Relaxed structures: Na3LiI4

In Na3LiI4, one Li atom in 4 was replaced by Mg or Cd. All runs used one cell of 32 atoms, in which the atoms and the lattice relaxed.

Mg substituting for Li in Na3LiI4 (P-43m), 1 in 4, spin-polarized, relaxed in PBEsol (Quantum ESPRESSO):
{"group": "I-43m", "cell": {"a": 13.848}, "sites": [["I", "8c", 0.1245, 0.1245, 0.8755], ["I", "24g", 0.1142, 0.1142, 0.3824], ["Li", "6b", 0, 0, 0.5], ["Mg", "2a", 0, 0, 0], ["Na", "24g", 0.0011, 0.2545, 0.2545]]}

Cd substituting for Li in Na3LiI4 (P-43m), 1 in 4, spin-polarized, relaxed in PBEsol (Quantum ESPRESSO):
{"group": "I-43m", "cell": {"a": 13.852}, "sites": [["Cd", "2a", 0, 0, 0], ["I", "8c", 0.1292, 0.1292, 0.8708], ["I", "24g", 0.1145, 0.1145, 0.3832], ["Li", "6b", 0, 0, 0.5], ["Na", "24g", 0.0022, 0.2546, 0.2546]]}
